Relaxed surfaces of LaIr2In7 (I4/mmm)

Miller indices refer to the conventional cell with roughly a = 4.7 Å, c = 21.8 Å. A slab's termination, or an adsorbate's site, needn't be the most stable one. Unless it was free, the lattice is the bulk crystal's, which may come from another functional.

A (001) slab (7 In, 2 Ir and 1 La atoms), relaxed in r2SCAN with the first 5 atoms held:
10
Lattice="4.6258 0 0 0 4.6258 0 0 0 24.1835" pbc="T T F"
In 2.313 0 10.87
In 0 2.313 10.87
Ir 2.313 2.313 12.52
In 2.313 0 13.921
In 0 2.313 13.921
In 2.313 0 7.786
In 0 2.313 7.786
Ir 0 0 9.112
In 0 0 16.114
La 2.313 2.313 16.313

A (103) slab (42 In, 12 Ir and 6 La atoms), relaxed in r2SCAN:
60
Lattice="9.2517 0 0 -2.3129 12.994 0 0 0 27.3732" pbc="T T F"
La -0.021 0.602 7.965
In 7.015 9.649 8.306
In 2.187 9.543 8.366
In 2.518 2.224 9.037
In 6.699 2.288 8.994
In -0.046 5.848 9.101
In 4.652 5.918 9.211
In 0.063 11.995 9.625
In 4.56 12.017 9.654
Ir -0.018 3.147 9.767
Ir 2.293 7.273 9.8
Ir 6.94 7.369 9.777
Ir 4.608 3.406 10.154
In 4.607 8.664 10.322
In -0.001 8.554 10.459
In 2.196 4.633 10.812
In 7.016 4.65 10.85
In 4.631 0.842 10.983
In -0.025 0.847 11.118
La 2.308 10.579 11.727
La 6.939 10.577 11.696
In 2.345 7.287 12.449
In 6.904 7.293 12.434
In 0.01 3.401 12.735
In 4.613 3.386 12.86
In 0.001 12.589 12.982
In 4.625 12.586 12.96
Ir 2.302 4.803 13.563
Ir 6.945 4.823 13.601
In 0 9.289 13.687
In 4.626 9.289 13.687
Ir 0.011 0.781 13.811
Ir 4.62 0.761 13.772
In -0.001 5.989 14.391
In 4.626 5.992 14.413
In 6.951 2.198 14.513
In 2.303 2.182 14.639
In 2.348 11.285 14.939
In 6.906 11.291 14.924
La 6.944 7.998 15.646
La 2.312 8 15.677
In 2.338 4.736 16.255
In 6.933 4.741 16.39
In 4.548 0.933 16.523
In 0.117 0.951 16.561
In 0.001 10.024 16.914
In 4.645 9.913 17.051
Ir 6.957 2.177 17.219
Ir 2.331 2.437 17.606
Ir 2.311 11.208 17.596
Ir 6.958 11.305 17.573
In -0.063 6.583 17.749
In 4.692 6.561 17.719
In 4.599 12.659 18.163
In -0.205 3.359 18.337
In 0.046 12.73 18.272
In 4.865 3.296 18.379
In 7.065 9.034 19.007
In 2.237 8.928 19.067
La 2.334 4.982 19.408

A (105) slab (56 In, 16 Ir and 8 La atoms), relaxed in r2SCAN:
80
Lattice="9.2517 0 0 -2.3129 15.9511 0 0 0 28.3841" pbc="T T F"
In 0.001 8 7.926
In 4.623 11.215 8.135
In -0.005 11.04 8.18
In 2.291 2.444 9.025
In 6.959 2.417 9.019
In 2.301 14.646 9.017
In 6.946 14.648 9.015
La 7.009 5.926 9.243
La 2.242 5.93 9.252
Ir 2.319 11.947 9.313
Ir 6.926 11.948 9.31
In 2.366 9.272 9.473
In 6.879 9.272 9.471
Ir 4.623 15.833 9.964
Ir -0.003 15.857 9.97
In -0.004 13.03 10.431
In 4.625 13.04 10.5
In 4.628 1.015 10.841
In 4.625 4.291 10.826
In -0.006 0.99 10.878
In 0 4.226 10.87
In 4.627 7.648 10.956
In -0.002 7.651 11.099
In 2.308 11.303 11.976
In 6.941 11.303 11.975
Ir 2.339 8.552 12.17
Ir 6.911 8.555 12.168
In 0.012 15.147 12.541
La 2.32 2.563 12.577
La 6.931 2.574 12.576
In 2.336 5.909 12.61
In 6.919 5.911 12.596
In 4.609 15.17 12.555
Ir 0 12.461 13.145
Ir 4.624 12.471 13.171
In 0.001 9.642 13.436
In 4.624 9.646 13.429
In -0.003 0.86 14.191
In 4.629 0.859 14.193
In 0.004 4.277 14.189
In 4.624 4.259 14.209
In 2.309 13.393 14.195
In 6.941 13.41 14.175
In 2.312 8.027 14.948
In 6.94 8.024 14.955
Ir 2.313 5.209 15.239
Ir 6.941 5.198 15.213
In 2.301 2.522 15.843
In 6.956 2.5 15.829
In -0.023 11.761 15.774
In 4.646 11.759 15.788
La -0.008 15.106 15.807
La 4.634 15.096 15.808
Ir -0.027 9.117 16.214
Ir 4.653 9.114 16.216
In 0.005 6.367 16.409
In 4.624 6.366 16.409
In 2.315 10.018 17.285
In 6.938 10.022 17.428
In -0.002 0.703 17.543
In 4.632 0.728 17.506
In 2.313 13.444 17.514
In 6.94 13.379 17.558
In 6.94 4.63 17.884
In 2.317 4.639 17.953
Ir 2.316 1.813 18.414
Ir 6.942 1.837 18.42
In -0.053 8.397 18.911
In 4.685 8.397 18.914
Ir -0.006 5.723 19.072
Ir 4.638 5.721 19.074
La 0.07 11.739 19.132
La 4.555 11.743 19.141
In 0.012 3.023 19.367
In 4.619 3.021 19.369
In 0.022 15.225 19.359
In 4.605 15.252 19.365
In 6.942 6.454 20.249
In 2.318 6.63 20.204
In 2.312 9.669 20.458

A (116) slab (35 In, 10 Ir and 5 La atoms), relaxed in r2SCAN:
50
Lattice="6.5419 0 0 0 14.7306 0 0 0 26.213" pbc="T T F"
In 1.697 0.726 7.604
In 4.845 0.726 7.604
La 3.271 3.829 8.066
In 0 4.19 8.172
Ir 0 13.536 8.344
In 1.66 6.86 8.523
In 4.881 6.86 8.523
In 1.516 11.208 8.498
In 5.026 11.208 8.498
Ir 0 8.957 8.715
In 1.681 13.552 10.382
In 4.861 13.552 10.382
La 0 1.684 10.546
In 3.271 1.705 10.571
Ir 3.271 11.316 10.602
Ir 3.271 6.732 10.81
In 1.636 4.592 10.929
In 4.906 4.592 10.929
In 1.652 8.983 10.853
In 4.89 8.983 10.853
In 1.65 11.301 12.819
In 4.892 11.301 12.819
Ir 0 4.523 13.099
In 1.621 6.843 13.107
In 4.921 6.843 13.107
Ir 0 9.163 13.114
In 0 14.208 13.107
La 3.271 14.208 13.107
In 1.65 2.386 13.394
In 4.892 2.386 13.394
In 1.636 9.094 15.284
In 4.906 9.094 15.284
In 1.652 4.703 15.36
In 4.89 4.703 15.36
Ir 3.271 6.955 15.403
Ir 3.271 2.37 15.611
In 3.271 11.982 15.642
La 0 12.002 15.667
In 1.681 0.135 15.831
In 4.861 0.135 15.831
Ir 0 4.729 17.498
In 1.516 2.478 17.715
In 5.026 2.478 17.715
In 1.66 6.826 17.69
In 4.881 6.826 17.69
Ir 0 0.151 17.869
In 0 9.496 18.041
La 3.271 9.857 18.147
In 1.697 12.96 18.609
In 4.845 12.96 18.609
